Relaxed structures from a DFT study of cyclo[CH2CH2CH2CH2CH2CH] adsorbed on Si-terminated tetragonal WSi2(112)

They can include metastable forms and reference structures, such as a clean host or a free molecule. Learned potentials proposed many of the starting structures, and made any amorphous part.

A slab (C6H11Si60W24), relaxed in rev-vdW-DF2 with the first 48 atoms held:
101
Lattice="12.8777 0 0 -3.2607 9.6582 0 0 0 27.5" pbc="T T F"
Si 3.079 3.092 6
Si 9.518 3.092 6
Si -0.154 6.311 6
Si 6.285 6.311 6
Si 3.051 9.531 6
Si 9.49 9.531 6
Si 5.51 2.3 6.67
Si 11.949 2.3 6.67
Si 2.276 5.519 6.67
Si 8.715 5.519 6.67
Si -0.957 8.739 6.67
Si 5.482 8.739 6.67
W 1.479 1.485 7.322
W 7.918 1.485 7.322
W 4.685 4.705 7.322
W 11.124 4.705 7.322
W 1.451 7.924 7.322
W 7.89 7.924 7.322
Si 3.887 0.671 7.973
Si 10.326 0.671 7.973
Si 0.654 3.89 7.973
Si 7.093 3.89 7.973
Si 3.86 7.109 7.973
Si 10.299 7.109 7.973
Si 3.085 3.098 8.643
Si 9.524 3.098 8.643
Si -0.148 6.317 8.643
Si 6.29 6.317 8.643
Si 3.057 9.537 8.643
Si 9.496 9.537 8.643
W 5.493 2.283 9.294
W 11.932 2.283 9.294
W 2.26 5.503 9.294
W 8.699 5.503 9.294
W -0.973 8.722 9.294
W 5.465 8.722 9.294
Si 1.462 1.468 9.946
Si 7.901 1.468 9.946
Si 4.668 4.688 9.946
Si 11.107 4.688 9.946
Si 1.435 7.907 9.946
Si 7.874 7.907 9.946
Si 3.893 0.676 10.616
Si 10.332 0.676 10.616
Si 0.66 3.896 10.616
Si 7.099 3.896 10.616
Si 3.866 7.115 10.616
Si 10.304 7.115 10.616
W 3.078 3.091 11.268
W 9.515 3.09 11.27
W -0.156 6.31 11.27
W 6.292 6.306 11.262
W 3.046 9.535 11.266
W 9.491 9.529 11.27
Si 5.501 2.3 11.877
Si 11.941 2.3 11.877
Si 2.274 5.519 11.886
Si 8.708 5.519 11.88
Si -0.96 8.738 11.879
Si 5.483 8.738 11.875
Si 1.467 1.454 12.763
Si 7.9 1.454 12.755
Si 4.665 4.689 12.785
Si 11.105 4.672 12.763
Si 1.443 7.886 12.777
Si 7.874 7.894 12.766
W 3.916 0.707 13.186
W 10.355 0.703 13.183
W 0.679 3.921 13.173
W 7.118 3.92 13.176
W 3.889 7.134 13.158
W 10.33 7.14 13.178
Si 9.521 3.05 13.887
Si 3.072 3.078 13.867
Si -0.141 6.254 13.879
Si 6.286 6.274 13.88
Si 3.056 9.477 13.883
Si 9.498 9.485 13.885
Si -0.713 2.212 14.37
Si 5.687 2.223 14.375
Si 8.904 5.436 14.384
Si -0.743 8.637 14.38
Si 5.613 8.681 14.365
Si 2.478 5.436 14.531
H 4.854 4.501 16.248
H 2.76 2.831 16.416
C 2.303 5.67 16.443
H 1.629 6.55 16.464
H 4.12 6.874 16.565
H 0.708 4.192 16.67
C 3.628 6.057 17.118
C 1.627 4.51 17.191
C 4.566 4.857 17.256
C 2.56 3.313 17.393
H 5.501 5.16 17.754
H 2.058 2.547 18.006
C 3.893 3.718 18.028
H 4.565 2.846 18.089
H 3.398 6.453 18.127
H 1.311 4.886 18.184
H 3.713 4.05 19.068

A slab (C6H11Si60W24), relaxed in rev-vdW-DF2 with the first 48 atoms held:
101
Lattice="12.8777 0 0 -3.2607 9.6582 0 0 0 27.5" pbc="T T F"
Si 3.079 3.092 6
Si 9.518 3.092 6
Si -0.154 6.311 6
Si 6.285 6.311 6
Si 3.051 9.531 6
Si 9.49 9.531 6
Si 5.51 2.3 6.67
Si 11.949 2.3 6.67
Si 2.276 5.519 6.67
Si 8.715 5.519 6.67
Si -0.957 8.739 6.67
Si 5.482 8.739 6.67
W 1.479 1.485 7.322
W 7.918 1.485 7.322
W 4.685 4.705 7.322
W 11.124 4.705 7.322
W 1.451 7.924 7.322
W 7.89 7.924 7.322
Si 3.887 0.671 7.973
Si 10.326 0.671 7.973
Si 0.654 3.89 7.973
Si 7.093 3.89 7.973
Si 3.86 7.109 7.973
Si 10.299 7.109 7.973
Si 3.085 3.098 8.643
Si 9.524 3.098 8.643
Si -0.148 6.317 8.643
Si 6.29 6.317 8.643
Si 3.057 9.537 8.643
Si 9.496 9.537 8.643
W 5.493 2.283 9.294
W 11.932 2.283 9.294
W 2.26 5.503 9.294
W 8.699 5.503 9.294
W -0.973 8.722 9.294
W 5.465 8.722 9.294
Si 1.462 1.468 9.946
Si 7.901 1.468 9.946
Si 4.668 4.688 9.946
Si 11.107 4.688 9.946
Si 1.435 7.907 9.946
Si 7.874 7.907 9.946
Si 3.893 0.676 10.616
Si 10.332 0.676 10.616
Si 0.66 3.896 10.616
Si 7.099 3.896 10.616
Si 3.866 7.115 10.616
Si 10.304 7.115 10.616
W 3.077 3.09 11.27
W 9.525 3.087 11.262
W -0.154 6.31 11.27
W 6.279 6.315 11.266
W 3.051 9.53 11.269
W 9.488 9.529 11.27
Si 5.507 2.3 11.886
Si 11.941 2.299 11.88
Si 2.273 5.518 11.879
Si 8.716 5.518 11.876
Si -0.965 8.739 11.877
Si 5.474 8.739 11.877
Si 1.461 1.453 12.763
Si 7.899 1.469 12.784
Si 4.676 4.666 12.778
Si 11.108 4.675 12.765
Si 1.44 7.893 12.763
Si 7.873 7.893 12.755
W 3.912 0.701 13.174
W 10.351 0.7 13.176
W 0.686 3.921 13.177
W 7.122 3.914 13.158
W 3.889 7.145 13.186
W 10.328 7.142 13.183
Si 3.092 3.034 13.879
Si 9.52 3.054 13.88
Si -0.147 6.265 13.885
Si 6.289 6.258 13.883
Si 3.046 9.515 13.867
Si 9.494 9.488 13.887
Si -0.741 2.217 14.384
Si 2.491 5.417 14.379
Si 8.848 5.46 14.365
Si -0.74 8.651 14.37
Si 5.661 8.661 14.376
Si 5.715 2.213 14.532
H 8.128 1.375 16.235
C 5.538 2.442 16.445
H 2.85 9.282 16.424
H 4.829 3.295 16.469
H 7.305 3.721 16.556
H 4.007 0.901 16.684
C 6.85 2.884 17.113
C 4.914 1.258 17.2
C 7.836 1.724 17.245
C 5.897 0.101 17.401
H 8.764 2.065 17.733
C 7.216 0.562 18.027
H 2.169 8.974 18.019
H 6.61 3.271 18.122
H 4.663 9.376 18.086
H 4.587 1.623 18.193
H 7.029 0.891 19.066

A slab (C6H11Si60W24), relaxed in rev-vdW-DF2 with the first 48 atoms held:
101
Lattice="12.8777 0 0 -3.2607 9.6582 0 0 0 27.5" pbc="T T F"
Si 3.079 3.092 6
Si 9.518 3.092 6
Si -0.154 6.311 6
Si 6.285 6.311 6
Si 3.051 9.531 6
Si 9.49 9.531 6
Si 5.51 2.3 6.67
Si 11.949 2.3 6.67
Si 2.276 5.519 6.67
Si 8.715 5.519 6.67
Si -0.957 8.739 6.67
Si 5.482 8.739 6.67
W 1.479 1.485 7.322
W 7.918 1.485 7.322
W 4.685 4.705 7.322
W 11.124 4.705 7.322
W 1.451 7.924 7.322
W 7.89 7.924 7.322
Si 3.887 0.671 7.973
Si 10.326 0.671 7.973
Si 0.654 3.89 7.973
Si 7.093 3.89 7.973
Si 3.86 7.109 7.973
Si 10.299 7.109 7.973
Si 3.085 3.098 8.643
Si 9.524 3.098 8.643
Si -0.148 6.317 8.643
Si 6.29 6.317 8.643
Si 3.057 9.537 8.643
Si 9.496 9.537 8.643
W 5.493 2.283 9.294
W 11.932 2.283 9.294
W 2.26 5.503 9.294
W 8.699 5.503 9.294
W -0.973 8.722 9.294
W 5.465 8.722 9.294
Si 1.462 1.468 9.946
Si 7.901 1.468 9.946
Si 4.668 4.688 9.946
Si 11.107 4.688 9.946
Si 1.435 7.907 9.946
Si 7.874 7.907 9.946
Si 3.893 0.676 10.616
Si 10.332 0.676 10.616
Si 0.66 3.896 10.616
Si 7.099 3.896 10.616
Si 3.866 7.115 10.616
Si 10.304 7.115 10.616
W 3.076 3.09 11.27
W 9.518 3.091 11.272
W -0.147 6.306 11.26
W 6.284 6.311 11.274
W 3.052 9.529 11.27
W 9.484 9.535 11.264
Si 5.501 2.298 11.877
Si 11.94 2.301 11.878
Si 2.268 5.519 11.88
Si 8.716 5.517 11.88
Si -0.955 8.738 11.876
Si 5.479 8.737 11.879
Si 1.46 1.455 12.757
Si 7.905 1.455 12.762
Si 4.668 4.675 12.762
Si 11.098 4.686 12.798
Si 1.436 7.895 12.766
Si 7.882 7.89 12.773
W 3.915 0.701 13.183
W 10.355 0.704 13.185
W 0.679 3.919 13.178
W 7.116 3.918 13.167
W 3.893 7.14 13.18
W 10.327 7.137 13.156
Si 3.082 3.05 13.886
Si 9.504 3.075 13.879
Si -0.152 6.276 13.875
Si 6.304 6.259 13.888
Si 3.057 9.489 13.884
Si 9.494 9.482 13.88
Si 5.71 2.224 14.37
Si 12.118 2.23 14.38
Si 2.466 5.437 14.384
Si -0.833 8.681 14.369
Si 5.673 8.656 14.38
Si 8.875 5.469 14.508
C 8.88 5.498 16.427
H -1.908 6.124 16.529
H 10.724 4.374 16.637
H 8.252 3.45 16.746
H 6.912 4.6 16.705
H 8.516 6.518 16.676
C 10.315 5.35 16.963
C 7.945 4.465 17.067
C 10.351 5.422 18.494
C 7.99 4.541 18.598
H -1.493 5.28 18.848
H 10.041 6.434 18.814
H 9.786 3.371 18.873
H 7.586 5.517 18.923
H 7.333 3.768 19.029
C 9.419 4.384 19.122
H 9.437 4.466 20.22

A slab (C6H11Si60W24), relaxed in rev-vdW-DF2 with the first 48 atoms held:
101
Lattice="12.8777 0 0 -3.2607 9.6582 0 0 0 27.5" pbc="T T F"
Si 3.079 3.092 6
Si 9.518 3.092 6
Si -0.154 6.311 6
Si 6.285 6.311 6
Si 3.051 9.531 6
Si 9.49 9.531 6
Si 5.51 2.3 6.67
Si 11.949 2.3 6.67
Si 2.276 5.519 6.67
Si 8.715 5.519 6.67
Si -0.957 8.739 6.67
Si 5.482 8.739 6.67
W 1.479 1.485 7.322
W 7.918 1.485 7.322
W 4.685 4.705 7.322
W 11.124 4.705 7.322
W 1.451 7.924 7.322
W 7.89 7.924 7.322
Si 3.887 0.671 7.973
Si 10.326 0.671 7.973
Si 0.654 3.89 7.973
Si 7.093 3.89 7.973
Si 3.86 7.109 7.973
Si 10.299 7.109 7.973
Si 3.085 3.098 8.643
Si 9.524 3.098 8.643
Si -0.148 6.317 8.643
Si 6.29 6.317 8.643
Si 3.057 9.537 8.643
Si 9.496 9.537 8.643
W 5.493 2.283 9.294
W 11.932 2.283 9.294
W 2.26 5.503 9.294
W 8.699 5.503 9.294
W -0.973 8.722 9.294
W 5.465 8.722 9.294
Si 1.462 1.468 9.946
Si 7.901 1.468 9.946
Si 4.668 4.688 9.946
Si 11.107 4.688 9.946
Si 1.435 7.907 9.946
Si 7.874 7.907 9.946
Si 3.893 0.676 10.616
Si 10.332 0.676 10.616
Si 0.66 3.896 10.616
Si 7.099 3.896 10.616
Si 3.866 7.115 10.616
Si 10.304 7.115 10.616
W 3.078 3.09 11.269
W 9.513 3.099 11.262
W -0.155 6.311 11.27
W 6.283 6.311 11.266
W 3.051 9.53 11.266
W 9.497 9.527 11.262
Si 5.51 2.293 11.878
Si 11.949 2.301 11.876
Si 2.272 5.515 11.877
Si 8.709 5.52 11.878
Si -0.964 8.737 11.881
Si 5.485 8.736 11.88
Si 1.46 1.461 12.767
Si 7.905 1.463 12.784
Si 4.661 4.681 12.768
Si 11.098 4.683 12.766
Si 1.431 7.902 12.767
Si 7.854 7.909 12.81
W 3.923 0.698 13.18
W 10.352 0.699 13.159
W 0.684 3.921 13.185
W 7.121 3.916 13.177
W 3.888 7.135 13.171
W 10.324 7.138 13.178
Si 3.067 3.083 13.88
Si 9.508 3.077 13.877
Si -0.165 6.298 13.883
Si 6.26 6.315 13.872
Si 3.062 9.514 13.866
Si 9.478 9.516 13.877
Si 11.991 2.319 14.371
Si 5.536 2.362 14.385
Si 2.337 5.576 14.378
Si 8.755 5.56 14.386
Si -0.872 8.751 14.395
Si 5.489 8.838 14.525
H 7.753 1.575 16.225
C 5.705 8.702 16.444
H 2.858 9.113 16.399
H 6.597 8.044 16.483
H 10.135 0.885 16.554
H 4.249 7.087 16.67
C 9.326 0.382 17.109
C 8.11 1.3 17.236
C 4.551 8.013 17.189
C 3.339 8.928 17.38
H 8.396 2.244 17.73
C 6.979 0.613 18.008
H 2.578 8.415 17.991
H 9.723 0.168 18.12
H 6.095 1.27 18.06
H 4.925 7.706 18.186
H 7.309 0.445 19.05

A slab (C6H11Si60W24), relaxed in rev-vdW-DF2 with the first 48 atoms held:
101
Lattice="12.8777 0 0 -3.2607 9.6582 0 0 0 27.5" pbc="T T F"
Si 3.079 3.092 6
Si 9.518 3.092 6
Si -0.154 6.311 6
Si 6.285 6.311 6
Si 3.051 9.531 6
Si 9.49 9.531 6
Si 5.51 2.3 6.67
Si 11.949 2.3 6.67
Si 2.276 5.519 6.67
Si 8.715 5.519 6.67
Si -0.957 8.739 6.67
Si 5.482 8.739 6.67
W 1.479 1.485 7.322
W 7.918 1.485 7.322
W 4.685 4.705 7.322
W 11.124 4.705 7.322
W 1.451 7.924 7.322
W 7.89 7.924 7.322
Si 3.887 0.671 7.973
Si 10.326 0.671 7.973
Si 0.654 3.89 7.973
Si 7.093 3.89 7.973
Si 3.86 7.109 7.973
Si 10.299 7.109 7.973
Si 3.085 3.098 8.643
Si 9.524 3.098 8.643
Si -0.148 6.317 8.643
Si 6.29 6.317 8.643
Si 3.057 9.537 8.643
Si 9.496 9.537 8.643
W 5.493 2.283 9.294
W 11.932 2.283 9.294
W 2.26 5.503 9.294
W 8.699 5.503 9.294
W -0.973 8.722 9.294
W 5.465 8.722 9.294
Si 1.462 1.468 9.946
Si 7.901 1.468 9.946
Si 4.668 4.688 9.946
Si 11.107 4.688 9.946
Si 1.435 7.907 9.946
Si 7.874 7.907 9.946
Si 3.893 0.676 10.616
Si 10.332 0.676 10.616
Si 0.66 3.896 10.616
Si 7.099 3.896 10.616
Si 3.866 7.115 10.616
Si 10.304 7.115 10.616
W 3.086 3.087 11.262
W 9.516 3.09 11.27
W -0.16 6.315 11.266
W 6.285 6.31 11.27
W 3.048 9.529 11.27
W 9.489 9.53 11.268
Si 5.502 2.3 11.88
Si 11.946 2.3 11.886
Si 2.277 5.518 11.876
Si 8.712 5.518 11.879
Si -0.966 8.739 11.877
Si 5.474 8.738 11.877
Si 1.46 1.468 12.785
Si 7.899 1.453 12.763
Si 4.669 4.675 12.766
Si 11.115 4.666 12.777
Si 1.434 7.893 12.754
Si 7.879 7.893 12.763
W 3.912 0.7 13.177
W 10.35 0.701 13.172
W 0.683 3.914 13.159
W 7.124 3.921 13.178
W 3.888 7.141 13.183
W 10.328 7.145 13.186
Si 9.531 3.035 13.879
Si 3.081 3.053 13.881
Si -0.15 6.257 13.883
Si 6.292 6.265 13.885
Si 3.054 9.488 13.887
Si 9.484 9.516 13.866
Si 5.699 2.216 14.384
Si 8.928 5.418 14.38
Si 2.409 5.459 14.365
Si -0.774 8.657 14.374
Si 5.697 8.652 14.37
Si -0.73 2.215 14.531
H 1.604 1.182 16.266
C 11.972 2.446 16.443
H 9.059 9.25 16.405
H 11.332 3.352 16.465
H 0.956 3.579 16.584
H 10.32 1.03 16.653
C 0.428 2.779 17.131
C 11.247 1.309 17.182
C 1.318 1.544 17.273
C 12.132 0.076 17.384
H 2.259 1.809 17.783
C 0.596 0.427 18.033
H 8.334 8.984 17.987
H 0.205 3.18 18.138
H -2.027 9.188 18.093
H 10.939 1.692 18.174
H 0.418 0.759 19.072
